Relaxed point defects in Sb16Se21S3 (P-1)

Each is one defect in a periodic cell, named by the atoms that it adds and removes. Nearby atoms may have rearranged, and its site needn't be the most stable one. Unless it was free, the lattice is the bulk crystal's, which may come from another functional.

Cd in place of one Sb atom (CdS6Sb31Se42, charge -1), relaxed in r2SCAN+rVV10:
80
Lattice="14.0461 -0.0598 -0.0015 -5.0119 13.1232 -0.0068 4.5357 6.5214 11.9805" pbc="T T T"
Sb 3.105 11.125 0.328
Sb 10.268 1.26 0.382
Sb 0.772 7.927 0.411
S 2.785 1.682 0.491
Se 5.243 4.816 0.579
Cd 12.16 4.864 0.616
Se 7.514 8.06 0.637
Se 9.775 11.341 0.601
Se 0.901 10.335 1.533
Se 3.05 13.475 1.548
Se 10.05 3.512 1.626
Sb 14.247 1.077 1.674
Sb 2.395 4.268 1.653
Se -1.421 7.362 1.685
Sb 4.735 7.551 1.731
Sb 7.07 10.81 1.699
Se 13.862 3.682 2.331
Se 2.121 6.947 2.505
Se 4.432 10.222 2.466
Se 6.658 13.486 2.475
Se 5.723 2.036 3.463
Se 8.004 5.346 3.522
Se -1.501 11.927 3.478
S 10.301 8.589 3.672
Sb 8.358 2.729 4.237
Sb 1.108 12.493 4.235
Sb 10.684 5.98 4.333
Sb 12.799 9.145 4.302
Se -2.825 15.23 4.41
Se 4.455 5.314 4.475
Se 6.774 8.601 4.46
Se 9.03 11.877 4.461
Se 11.057 3.254 5.337
Se 1.57 9.745 5.33
Se 3.886 13.026 5.334
S 13.165 6.588 5.435
Sb 11.245 12.767 5.62
Sb -0.553 16.036 5.618
Sb 6.701 6.216 5.669
Sb 9.019 9.461 5.675
Sb 14.168 3.519 6.315
Sb 2.337 6.811 6.35
Sb 4.513 10.178 6.323
Sb 6.858 13.388 6.334
S 0.382 13.034 6.532
Se 9.713 6.552 6.668
Se 12.012 9.864 6.701
Se 2.465 16.361 6.655
Se 4.534 7.71 7.51
Se 6.808 11.005 7.521
Se 9.139 14.281 7.513
Se 16.382 4.35 7.566
Sb 12.442 7.118 7.744
Sb 0.75 10.441 7.695
Sb 2.901 13.626 7.661
Sb 5.22 16.91 7.752
S 3.273 11.015 8.347
Se 15.07 7.682 8.475
Se 5.563 14.267 8.484
Se 7.838 17.551 8.462
Se 9.175 9.298 9.437
Se 11.562 12.585 9.41
Se -0.262 15.822 9.419
Se 6.92 6.071 9.452
Sb 6.506 8.761 10.217
Sb 8.836 11.965 10.213
Sb 11.198 15.217 10.234
Sb -0.72 18.57 10.256
Se 10.513 6.007 10.401
Se 12.699 9.234 10.422
Se 3.262 15.937 10.433
Se 15.207 12.423 10.554
Se 6.154 11.462 11.247
Se 3.858 8.144 11.257
Se 8.446 14.679 11.333
S 10.828 17.844 11.413
Sb 10.45 8.421 11.583
Sb 12.742 11.652 11.609
Sb 15.057 14.991 11.625
Sb 3.22 18.341 11.568

Cd in place of one Sb atom (CdS6Sb31Se42, charge +1), loosely relaxed in r2SCAN+rVV10:
80
Lattice="14.0461 -0.0598 -0.0015 -5.0119 13.1232 -0.0068 4.5357 6.5214 11.9805" pbc="T T T"
Sb 10.151 1.239 0.336
Sb 3 11.107 0.344
Sb 1.088 7.649 0.419
S 2.694 1.705 0.571
Se 5.344 4.818 0.563
Se 7.535 8.135 0.601
Se 9.625 11.724 0.706
Se 10.111 3.53 1.508
Se 0.854 10.19 1.53
Sb 14.103 1.208 1.623
Se 2.951 13.467 1.559
Sb 2.621 4.236 1.727
Se -0.996 6.129 1.71
Sb 7.005 10.926 1.729
Sb 4.866 7.66 1.787
Se 4.391 10.256 2.489
Se 6.547 13.52 2.467
Se 2.333 6.966 2.59
Se 0.025 4.207 2.765
Se 5.721 2.028 3.481
Se 8.007 5.34 3.487
Se -1.481 11.887 3.462
S 10.348 8.543 3.559
Sb 8.335 2.718 4.224
Sb 1.134 12.466 4.238
Sb 10.684 5.96 4.335
Sb 12.851 9.15 4.263
Se 6.752 8.595 4.441
Se 9.008 11.891 4.394
Se -2.856 15.25 4.354
Se 4.464 5.308 4.503
Se 1.553 9.739 5.312
Se 3.892 13.026 5.313
Se 11.087 3.223 5.361
S 13.177 6.556 5.456
Sb 9.04 9.439 5.549
Sb 11.209 12.781 5.553
Sb -0.59 16.038 5.611
Sb 6.76 6.192 5.67
Sb 14.11 3.555 6.387
Sb 2.354 6.816 6.378
Sb 4.562 10.16 6.356
Sb 6.837 13.397 6.367
S 0.402 13.01 6.538
Se 12.033 9.851 6.626
Se 2.455 16.363 6.63
Se 9.697 6.564 6.659
Se 4.549 7.719 7.544
Se 6.844 10.977 7.525
Se 9.137 14.271 7.506
Se 16.398 4.357 7.583
Sb 2.9 13.601 7.643
Sb 12.464 7.12 7.743
Sb 0.724 10.454 7.662
Sb 5.208 16.9 7.749
S 3.252 11.02 8.357
Se 15.065 7.692 8.489
Se 5.566 14.262 8.519
Se 7.821 17.562 8.526
Se 11.521 12.652 9.402
Se 6.896 6.066 9.53
Se 9.15 9.259 9.459
Se -0.285 16.054 9.528
Sb 6.577 8.725 10.219
Sb 8.86 11.948 10.196
Sb 11.097 15.29 10.251
Sb -0.814 18.635 10.26
Se 10.477 5.976 10.413
Se 12.626 9.281 10.406
Se 15.078 12.661 10.377
Se 3.27 15.875 10.501
Se 3.679 8.56 11.306
Se 6.261 11.466 11.358
Se 8.438 14.678 11.37
S 10.78 17.884 11.402
Sb 10.463 8.387 11.636
Sb 12.642 11.717 11.621
Sb 15.029 15.021 11.61
Sb 3.278 18.268 11.635
Cd 16.59 10.929 11.828

Cd in place of one Sb atom (CdS6Sb31Se42, atomic moments summing to 0.5 μB), relaxed in r2SCAN+rVV10:
80
Lattice="14.0461 -0.0598 -0.0015 -5.0119 13.1232 -0.0068 4.5357 6.5214 11.9805" pbc="T T T"
Sb -1.64 4.771 0.141
Sb 10.426 1.196 0.233
Sb 3.022 11.129 0.212
S 2.529 2.495 0.279
Sb 0.71 7.823 0.405
Se 7.344 8.082 0.635
Se 9.682 11.462 0.615
Se 5.708 4.438 0.87
Se 10.346 3.636 1.408
Se 0.816 10.242 1.464
Se 3.071 13.446 1.471
Sb 14.184 1.251 1.598
Se -1.556 7.051 1.581
Sb 4.737 7.627 1.718
Sb 7.099 10.869 1.667
Se 4.377 10.179 2.397
Se 6.659 13.535 2.447
Se 13.707 3.782 2.537
Sb 2.213 4.544 2.621
Se 1.957 7.167 2.674
Se 5.753 1.992 3.506
Se 8.089 5.364 3.485
Se -1.474 11.893 3.498
S 10.341 8.576 3.619
Sb 8.382 2.703 4.214
Sb 1.149 12.484 4.238
Sb 10.71 5.974 4.317
Sb 12.855 9.151 4.285
Se 6.784 8.606 4.414
Se 9.044 11.886 4.405
Se -2.788 15.2 4.442
Se 4.51 5.309 4.518
Se 11.116 3.228 5.323
Se 1.559 9.73 5.327
Se 3.915 13.05 5.272
S 13.235 6.566 5.429
Sb 9.037 9.461 5.594
Sb 11.23 12.731 5.632
Sb 6.816 6.22 5.656
Sb -0.517 16.031 5.669
Sb 14.178 3.514 6.291
Sb 2.339 6.806 6.33
Sb 4.577 10.172 6.267
Sb 6.851 13.416 6.323
S 0.417 13.002 6.542
Se 2.496 16.376 6.584
Se 9.761 6.565 6.662
Se 12.055 9.828 6.666
Se 16.397 4.361 7.548
Se 4.561 7.733 7.466
Se 6.839 11.004 7.471
Se 9.157 14.258 7.475
Sb 2.932 13.578 7.645
Sb 12.497 7.115 7.712
Sb 0.769 10.457 7.686
Sb 5.285 16.919 7.742
S 3.304 11.03 8.301
Se 7.876 17.528 8.445
Se 15.105 7.685 8.482
Se 5.595 14.252 8.498
Se 9.187 9.226 9.342
Se 11.375 12.575 9.431
Se 6.907 6.009 9.46
Se -0.392 15.888 9.461
Sb 6.622 8.662 9.75
Sb 11.001 15.12 10.193
Se 10.551 5.829 10.333
Se 15.206 12.661 10.332
Sb -0.852 18.524 10.261
Se 12.598 9.241 10.424
Se 3.21 15.932 10.453
Cd 8.968 11.744 10.565
Se 3.709 8.283 11.22
Se 8.338 14.417 11.285
S 10.751 17.929 11.413
Se 6.453 11.048 11.502
Sb 10.408 8.432 11.618
Sb 15.001 14.961 11.586
Sb 3.339 18.302 11.554
Sb 12.527 11.639 11.666
